Relaxed crystal structures

LaAl3Sn2O8 (Pn-3m), relaxed in r2SCAN:
{"group": "Pn-3m", "origin": 1, "cell": {"a": 9.586}, "sites": [["La", "4b", 0.25, 0.25, 0.25], ["Al", "12f", 0.25, 0, 0.5], ["Sn", "8e", 0.8742, 0.8742, 0.8742], ["O", "8e", 0.1023, 0.1023, 0.1023], ["O", "24k", 0.3457, 0.3457, 0.0157]]}

La15Al15HfSnO48 (R3), relaxed in r2SCAN:
{"group": "R3", "cell": {"a": 10.806, "c": 26.368}, "sites": [["Sn", "3a", 0, 0, 0.1161], ["La", "3a", 0, 0, 0.372], ["La", "3a", 0, 0, 0.6277], ["La", "3a", 0, 0, 0.8757], ["La", "9b", 0.5059, 0.011, 0.1244], ["La", "9b", 0.5005, 0.0007, 0.3752], ["La", "9b", 0.5006, 0.0009, 0.6251], ["La", "9b", 0.4933, -0.0161, 0.8744], ["Hf", "3a", 0, 0, 0.5003], ["Al", "3a", 0, 0, -0.0005], ["Al", "3a", 0, 0, 0.2496], ["Al", "3a", 0, 0, 0.7499], ["Al", "9b", 0.4997, 0, -0.0002], ["Al", "9b", 0.5, 0.0028, 0.2508], ["Al", "9b", 0.5005, 0.0014, 0.5], ["Al", "9b", 0.4995, -0.0033, 0.7496], ["O", "9b", 0.268, -0.0037, 0.1269], ["O", "9b", 0.764, 0.0053, 0.1234], ["O", "9b", 0.2718, 0.4926, 0.1225], ["O", "9b", 0.7596, 0.499, 0.1247], ["O", "9b", 0.2672, -0.0034, 0.6275], ["O", "9b", 0.7692, 0.0026, 0.6234], ["O", "9b", 0.2696, 0.5007, 0.6254], ["O", "9b", 0.7617, 0.4994, 0.6255], ["O", "9b", 0.7329, 0.0028, 0.3724], ["O", "9b", 0.2321, -0.0021, 0.3765], ["O", "9b", 0.7308, 0.4991, 0.375], ["O", "9b", 0.2377, 0.5006, 0.375], ["O", "9b", 0.7366, 0.0045, 0.8735], ["O", "9b", 0.2283, -0.0045, 0.8766], ["O", "9b", 0.7263, 0.5086, 0.8772], ["O", "9b", 0.2371, 0.4945, 0.8783]]}

La16Al15SbO48 (R3), relaxed in r2SCAN:
{"group": "R3", "cell": {"a": 10.878, "c": 26.241}, "sites": [["La", "3a", 0, 0, 0.125], ["La", "3a", 0, 0, 0.3721], ["La", "3a", 0, 0, 0.6259], ["La", "3a", 0, 0, 0.8766], ["La", "9b", 0.5057, 0.0131, 0.1256], ["La", "9b", 0.499, -0.0007, 0.3755], ["La", "9b", 0.5005, 0.0004, 0.626], ["La", "9b", 0.4978, -0.0086, 0.8759], ["Sb", "3a", 0, 0, 0.4947], ["Al", "3a", 0, 0, 0.0002], ["Al", "3a", 0, 0, 0.2511], ["Al", "3a", 0, 0, 0.75], ["Al", "9b", 0.5004, -0.0005, 0.0012], ["Al", "9b", 0.5004, 0.0023, 0.2512], ["Al", "9b", 0.4984, 0.0016, 0.5002], ["Al", "9b", 0.4986, -0.0086, 0.7506], ["O", "9b", 0.2672, -0.0038, 0.1275], ["O", "9b", 0.7889, 0.017, 0.1211], ["O", "9b", 0.2716, 0.4553, 0.1314], ["O", "9b", 0.7613, 0.4989, 0.1254], ["O", "9b", 0.2704, -0.0023, 0.6284], ["O", "9b", 0.7689, 0.0021, 0.6242], ["O", "9b", 0.2718, 0.5011, 0.6251], ["O", "9b", 0.7635, 0.4983, 0.627], ["O", "9b", 0.7309, 0.0036, 0.3735], ["O", "9b", 0.2265, -0.0022, 0.3791], ["O", "9b", 0.727, 0.4997, 0.3744], ["O", "9b", 0.2364, 0.5001, 0.3756], ["O", "9b", 0.734, 0.0018, 0.8737], ["O", "9b", 0.2299, -0.0027, 0.8769], ["O", "9b", 0.7231, 0.503, 0.8787], ["O", "9b", 0.2374, 0.4997, 0.8769]]}

La12Sc7Ga12SbO48 (R-3), relaxed in r2SCAN:
{"group": "R-3", "cell": {"a": 18.235, "c": 11.185}, "sites": [["La", "18f", 0.0002, 0.3753, 0.2509], ["La", "18f", 0.0009, 0.1263, 0.7538], ["Sc", "3a", 0, 0, 0], ["Sc", "9d", 0.5, 0, 0.5], ["Sc", "9e", 0.5, 0, 0], ["Ga", "18f", 0.0416, 0.2084, 0.0838], ["Ga", "18f", 0.0426, 0.831, 0.5855], ["Sb", "3b", 0, 0, 0.5], ["O", "18f", 0.0035, 0.9045, 0.6265], ["O", "18f", 0.0053, 0.0947, 0.1138], ["O", "18f", 0.0369, 0.2811, 0.3784], ["O", "18f", 0.0368, 0.7584, 0.8775], ["O", "18f", 0.058, 0.2369, 0.9215], ["O", "18f", 0.0582, 0.8214, 0.4225], ["O", "18f", 0.0718, 0.5246, 0.3421], ["O", "18f", 0.0733, 0.5471, 0.8421]]}

La3Y9Sc7Al12SbO48 (R3), relaxed in r2SCAN:
{"group": "R3", "cell": {"a": 17.636, "c": 10.81}, "sites": [["Sb", "3a", 0, 0, -0.0069], ["Sc", "3a", 0, 0, 0.5051], ["Sc", "9b", 0.5008, 0.0016, 0.0001], ["Sc", "9b", 0.5002, -0.0012, 0.4994], ["La", "9b", 0.0015, 0.1274, 0.2524], ["Y", "9b", 0.0003, 0.3748, 0.7503], ["Y", "9b", -0.0007, 0.8725, 0.7446], ["Y", "9b", -0.0002, 0.6242, 0.2476], ["Al", "9b", 0.8319, 0.0419, 0.4191], ["Al", "9b", 0.1645, 0.4554, 0.5798], ["Al", "9b", 0.1676, 0.9583, 0.5852], ["Al", "9b", 0.839, 0.5488, 0.4166], ["O", "9b", 0.1042, 0.1058, 0.1272], ["O", "9b", 0.8496, 0.2778, 0.7591], ["O", "9b", 0.2788, 0.033, 0.6215], ["O", "9b", 0.7882, 0.5987, 0.5], ["O", "9b", 0.5714, 0.7225, 0.7396], ["O", "9b", 0.995, 0.9021, 0.3911], ["O", "9b", 0.1927, 0.4046, 0.9982], ["O", "9b", 0.2464, 0.9662, 0.8786], ["O", "9b", 0.9045, 0.9006, 0.8699], ["O", "9b", 0.1525, 0.7194, 0.2471], ["O", "9b", 0.722, 0.9658, 0.3794], ["O", "9b", 0.2175, 0.4088, 0.495], ["O", "9b", 0.4331, 0.2804, 0.254], ["O", "9b", 0.0044, 0.0973, 0.6214], ["O", "9b", 0.8079, 0.5907, 0.0039], ["O", "9b", 0.7492, 0.0328, 0.1184]]}

La3Y9Sc7Ga12SbO48 (R3), relaxed in r2SCAN:
{"group": "R3", "cell": {"a": 17.837, "c": 10.941}, "sites": [["Sb", "3a", 0, 0, -0.0076], ["Sc", "3a", 0, 0, 0.505], ["Sc", "9b", 0.5008, 0.0018, 0.0001], ["Sc", "9b", 0.4999, -0.0015, 0.4993], ["La", "9b", 0.0012, 0.1274, 0.2527], ["Y", "9b", 0.0003, 0.3747, 0.7503], ["Y", "9b", -0.0006, 0.8726, 0.7444], ["Y", "9b", -0.0003, 0.6244, 0.2479], ["Ga", "9b", 0.832, 0.0423, 0.4184], ["Ga", "9b", 0.1648, 0.4554, 0.58], ["Ga", "9b", 0.1675, 0.9583, 0.5852], ["Ga", "9b", 0.8383, 0.5487, 0.4168], ["O", "9b", 0.1012, 0.102, 0.1291], ["O", "9b", 0.8507, 0.278, 0.7545], ["O", "9b", 0.2822, 0.0347, 0.622], ["O", "9b", 0.7858, 0.5998, 0.5028], ["O", "9b", 0.5723, 0.7223, 0.7445], ["O", "9b", 0.9963, 0.9053, 0.3894], ["O", "9b", 0.1889, 0.4028, 0.9958], ["O", "9b", 0.2478, 0.9645, 0.8783], ["O", "9b", 0.9072, 0.9038, 0.8675], ["O", "9b", 0.1518, 0.7193, 0.2514], ["O", "9b", 0.7184, 0.9641, 0.3785], ["O", "9b", 0.2199, 0.4081, 0.4927], ["O", "9b", 0.433, 0.2806, 0.2493], ["O", "9b", 0.0035, 0.0942, 0.6232], ["O", "9b", 0.8111, 0.5916, 0.006], ["O", "9b", 0.7484, 0.0349, 0.1191]]}

La3Y9Sc7Ga9Al3SbO48 (R3), relaxed in r2SCAN:
{"group": "R3", "cell": {"a": 17.793, "c": 10.905}, "sites": [["Sb", "3a", 0, 0, -0.0078], ["Sc", "3a", 0, 0, 0.5043], ["Sc", "9b", 0.5011, 0.0012, -0.0013], ["Sc", "9b", 0.5008, -0.0013, 0.5008], ["La", "9b", 0.0018, 0.1273, 0.2503], ["Y", "9b", 0.0001, 0.375, 0.7493], ["Y", "9b", -0.0008, 0.8725, 0.7444], ["Y", "9b", -0.0007, 0.6248, 0.249], ["Ga", "9b", 0.8322, 0.0424, 0.4181], ["Ga", "9b", 0.165, 0.4555, 0.5803], ["Ga", "9b", 0.1676, 0.958, 0.5851], ["Al", "9b", 0.8395, 0.5488, 0.4175], ["O", "9b", 0.1051, 0.1065, 0.127], ["O", "9b", 0.85, 0.2773, 0.7538], ["O", "9b", 0.2828, 0.0353, 0.6206], ["O", "9b", 0.7896, 0.5988, 0.5003], ["O", "9b", 0.5723, 0.7216, 0.745], ["O", "9b", 0.9964, 0.9055, 0.3883], ["O", "9b", 0.1882, 0.4035, 0.9964], ["O", "9b", 0.2474, 0.9645, 0.8773], ["O", "9b", 0.9078, 0.9046, 0.8683], ["O", "9b", 0.1522, 0.7189, 0.2517], ["O", "9b", 0.7179, 0.9648, 0.3791], ["O", "9b", 0.2205, 0.4084, 0.4926], ["O", "9b", 0.4318, 0.2797, 0.2564], ["O", "9b", 0.0034, 0.0942, 0.6235], ["O", "9b", 0.8114, 0.5918, 0.0071], ["O", "9b", 0.7502, 0.0332, 0.1197]]}

La3Sm9Sc7Ga9Al3SbO48 (R3), relaxed in r2SCAN:
{"group": "R3", "cell": {"a": 17.941, "c": 10.999}, "sites": [["Sb", "3a", 0, 0, -0.0047], ["Sc", "3a", 0, 0, 0.5032], ["Sc", "9b", 0.5008, 0.0006, -0.0009], ["Sc", "9b", 0.501, -0.0007, 0.5016], ["La", "9b", 0.0015, 0.1268, 0.2513], ["Sm", "9b", 0.0002, 0.3753, 0.7502], ["Sm", "9b", -0.0008, 0.8729, 0.746], ["Sm", "9b", -0.0006, 0.6247, 0.2498], ["Ga", "9b", 0.8327, 0.0421, 0.4178], ["Ga", "9b", 0.1649, 0.4555, 0.5813], ["Ga", "9b", 0.1672, 0.9579, 0.5851], ["Al", "9b", 0.8383, 0.5475, 0.4188], ["O", "9b", 0.1029, 0.1056, 0.1269], ["O", "9b", 0.8476, 0.276, 0.7545], ["O", "9b", 0.2812, 0.0358, 0.622], ["O", "9b", 0.7894, 0.5973, 0.5027], ["O", "9b", 0.5713, 0.7231, 0.7455], ["O", "9b", 0.9958, 0.9055, 0.3878], ["O", "9b", 0.1897, 0.4047, 0.9954], ["O", "9b", 0.2459, 0.964, 0.8778], ["O", "9b", 0.907, 0.9038, 0.8715], ["O", "9b", 0.1535, 0.721, 0.25], ["O", "9b", 0.7191, 0.9645, 0.3786], ["O", "9b", 0.2179, 0.407, 0.4928], ["O", "9b", 0.4312, 0.2778, 0.2591], ["O", "9b", 0.0037, 0.0944, 0.6207], ["O", "9b", 0.8103, 0.5929, 0.0083], ["O", "9b", 0.7528, 0.0336, 0.1213]]}

Ca6La6ScGa12Hf6SbO48 (R-3), relaxed in r2SCANh:
{"group": "R-3", "cell": {"a": 18.184, "c": 10.968}, "sites": [["Ca", "18f", 0.0004, 0.3726, 0.2517], ["La", "18f", 0.0006, 0.1271, 0.753], ["Sc", "3a", 0, 0, 0], ["Hf", "9d", 0.5, 0, 0.5], ["Hf", "9e", 0.5, 0, 0], ["Ga", "18f", 0.0386, 0.2079, 0.0822], ["Ga", "18f", 0.0398, 0.8279, 0.5838], ["Sb", "3b", 0, 0, 0.5], ["O", "18f", 0.0027, 0.9031, 0.6251], ["O", "18f", 0.0043, 0.0949, 0.1134], ["O", "18f", 0.0396, 0.2829, 0.3821], ["O", "18f", 0.0396, 0.7599, 0.8804], ["O", "18f", 0.0575, 0.2381, 0.9186], ["O", "18f", 0.058, 0.8201, 0.4192], ["O", "18f", 0.0717, 0.5275, 0.3417], ["O", "18f", 0.0736, 0.5436, 0.8427]]}

Ca6La6ScAl12Hf6SbO48 (R-3), relaxed in r2SCANh:
{"group": "R-3", "cell": {"a": 17.995, "c": 10.82}, "sites": [["Ca", "18f", 0.0002, 0.372, 0.2517], ["La", "18f", 0.0007, 0.1272, 0.7526], ["Sc", "3a", 0, 0, 0], ["Hf", "9d", 0.5, 0, 0.5], ["Hf", "9e", 0.5, 0, 0], ["Al", "18f", 0.0387, 0.2081, 0.0819], ["Al", "18f", 0.0397, 0.8275, 0.5836], ["Sb", "3b", 0, 0, 0.5], ["O", "18f", 0.0034, 0.9002, 0.6228], ["O", "18f", 0.0054, 0.0982, 0.1115], ["O", "18f", 0.0379, 0.2799, 0.3828], ["O", "18f", 0.038, 0.7617, 0.8814], ["O", "18f", 0.0574, 0.2376, 0.9227], ["O", "18f", 0.0579, 0.8203, 0.4235], ["O", "18f", 0.0724, 0.5308, 0.3393], ["O", "18f", 0.0748, 0.5415, 0.8405]]}

Ca6La6ScGa6Al6Hf6SbO48 (R-3), relaxed in r2SCANh:
{"group": "R-3", "cell": {"a": 18.088, "c": 10.898}, "sites": [["Ca", "18f", 0.0006, 0.3726, 0.2548], ["La", "18f", 0.0002, 0.127, 0.7555], ["Sc", "3a", 0, 0, 0], ["Hf", "9d", 0.5, 0, 0.5], ["Hf", "9e", 0.5, 0, 0], ["Al", "18f", 0.0383, 0.2078, 0.082], ["Ga", "18f", 0.0402, 0.828, 0.584], ["Sb", "3b", 0, 0, 0.5], ["O", "18f", 0.0028, 0.9031, 0.6267], ["O", "18f", 0.0057, 0.0984, 0.1099], ["O", "18f", 0.0394, 0.2841, 0.3846], ["O", "18f", 0.0385, 0.7634, 0.8792], ["O", "18f", 0.0575, 0.2387, 0.9242], ["O", "18f", 0.058, 0.8211, 0.4181], ["O", "18f", 0.0715, 0.5258, 0.3409], ["O", "18f", 0.0748, 0.5398, 0.8414]]}

Ca6La6ScGa6Al6Hf6SbO48 (R-3), relaxed in r2SCAN:
{"group": "R-3", "cell": {"a": 18.128, "c": 10.906}, "sites": [["Ca", "18f", -0.0001, 0.3718, 0.2486], ["La", "18f", 0.0011, 0.1273, 0.7501], ["Sc", "3a", 0, 0, 0], ["Hf", "9d", 0.5, 0, 0.5], ["Hf", "9e", 0.5, 0, 0], ["Ga", "18f", 0.0389, 0.2081, 0.0825], ["Al", "18f", 0.0393, 0.8274, 0.5837], ["Sb", "3b", 0, 0, 0.5], ["O", "18f", 0.0034, 0.9001, 0.6215], ["O", "18f", 0.0041, 0.0947, 0.1151], ["O", "18f", 0.0383, 0.2788, 0.3804], ["O", "18f", 0.0393, 0.7582, 0.8829], ["O", "18f", 0.0575, 0.2371, 0.9172], ["O", "18f", 0.058, 0.8193, 0.4247], ["O", "18f", 0.0727, 0.5325, 0.3403], ["O", "18f", 0.0735, 0.5453, 0.8419]]}

Ca6La6ScGa6Al6Hf6SbO48 (P1), relaxed in r2SCAN:
{"group": "P1", "cell": {"a": 11.042, "b": 11.138, "c": 11.112, "alpha": 110.13, "beta": 110.05, "gamma": 109.6}, "sites": [["Ca", "1a", 0.2554, 0.6268, 0.8822], ["Ca", "1a", 0.8857, 0.2557, 0.6188], ["Ca", "1a", 0.6293, 0.8852, 0.2535], ["Ca", "1a", 0.7475, 0.373, 0.1229], ["Ca", "1a", 0.1179, 0.7512, 0.3758], ["Ca", "1a", 0.3811, 0.1062, 0.7488], ["La", "1a", 0.755, 0.8793, 0.627], ["La", "1a", 0.631, 0.7608, 0.8759], ["La", "1a", 0.8842, 0.6363, 0.7516], ["La", "1a", 0.2529, 0.1288, 0.3742], ["La", "1a", 0.3784, 0.257, 0.126], ["La", "1a", 0.1262, 0.38, 0.2516], ["Sc", "1a", 0.0043, 0.0065, 0.0032], ["Ga", "1a", 0.509, 0.5204, 0.499], ["Hf", "1a", 0.0061, 0.0096, 0.5031], ["Hf", "1a", -0.0002, 0.5045, 0.001], ["Hf", "1a", 0.5019, 0.0021, 0.0035], ["Hf", "1a", 0.4999, 0.5035, 0.0025], ["Hf", "1a", 0.5012, -0.0036, 0.4964], ["Hf", "1a", 0.0022, 0.5066, 0.5], ["Al", "1a", 0.1188, 0.2567, 0.8756], ["Al", "1a", 0.8779, 0.1274, 0.2548], ["Al", "1a", 0.253, 0.8769, 0.1197], ["Al", "1a", 0.885, 0.7565, 0.1287], ["Al", "1a", 0.1291, 0.887, 0.7501], ["Al", "1a", 0.751, 0.1294, 0.8805], ["Sb", "1a", 0.5955, 0.3843, 0.746], ["Ga", "1a", 0.7555, 0.6302, 0.369], ["Ga", "1a", 0.3723, 0.7536, 0.6179], ["Ga", "1a", 0.3832, 0.6293, 0.2505], ["Ga", "1a", 0.2568, 0.3897, 0.6244], ["Ga", "1a", 0.6286, 0.2588, 0.3855], ["O", "1a", 0.6504, 0.5906, 0.7006], ["O", "1a", 0.7051, 0.6256, 0.5083], ["O", "1a", 0.5175, 0.715, 0.6065], ["O", "1a", 0.3869, 0.4854, 0.2992], ["O", "1a", 0.3107, 0.3957, 0.4836], ["O", "1a", 0.4875, 0.3127, 0.394], ["O", "1a", 0.1191, 0.212, 0.0168], ["O", "1a", 0.0202, 0.1264, 0.2109], ["O", "1a", 0.2122, 0.0208, 0.1198], ["O", "1a", 0.8932, 0.8078, 0.9954], ["O", "1a", 0.9912, 0.891, 0.798], ["O", "1a", 0.8002, 0.9927, 0.8859], ["O", "1a", 0.4254, 0.6291, 0.1033], ["O", "1a", 0.1093, 0.4326, 0.6259], ["O", "1a", 0.6266, 0.1113, 0.4278], ["O", "1a", 0.5745, 0.3593, 0.9096], ["O", "1a", 0.9005, 0.5819, 0.3719], ["O", "1a", 0.371, 0.8971, 0.5722], ["O", "1a", 0.9235, 0.6126, 0.1196], ["O", "1a", 0.1215, 0.9267, 0.6074], ["O", "1a", 0.6068, 0.1159, 0.921], ["O", "1a", 0.0762, 0.3977, 0.878], ["O", "1a", 0.8852, 0.0901, 0.3992], ["O", "1a", 0.3971, 0.8823, 0.0808], ["O", "1a", 0.9836, 0.1095, 0.6859], ["O", "1a", 0.689, 0.9868, 0.1083], ["O", "1a", 0.1058, 0.6875, 0.9808], ["O", "1a", 0.0232, 0.9034, 0.3181], ["O", "1a", 0.318, 0.0234, 0.8991], ["O", "1a", 0.8958, 0.3198, 0.0182], ["O", "1a", 0.4672, 0.1655, 0.5973], ["O", "1a", 0.5974, 0.478, 0.1791], ["O", "1a", 0.1781, 0.5985, 0.4704], ["O", "1a", 0.5305, 0.8237, 0.4001], ["O", "1a", 0.4103, 0.5301, 0.8218], ["O", "1a", 0.8258, 0.4103, 0.5293], ["O", "1a", 0.4158, 0.8002, 0.812], ["O", "1a", 0.8021, 0.4201, 0.7967], ["O", "1a", 0.8003, 0.8223, 0.4111], ["O", "1a", 0.5852, 0.2069, 0.1904], ["O", "1a", 0.1886, 0.5861, 0.2012], ["O", "1a", 0.2063, 0.1965, 0.5819], ["O", "1a", 0.9165, 0.3113, 0.3003], ["O", "1a", 0.3017, 0.9188, 0.3048], ["O", "1a", 0.3062, 0.3092, 0.9211], ["O", "1a", 0.0876, 0.7015, 0.6968], ["O", "1a", 0.6989, 0.0839, 0.6935], ["O", "1a", 0.6949, 0.6977, 0.0789]]}
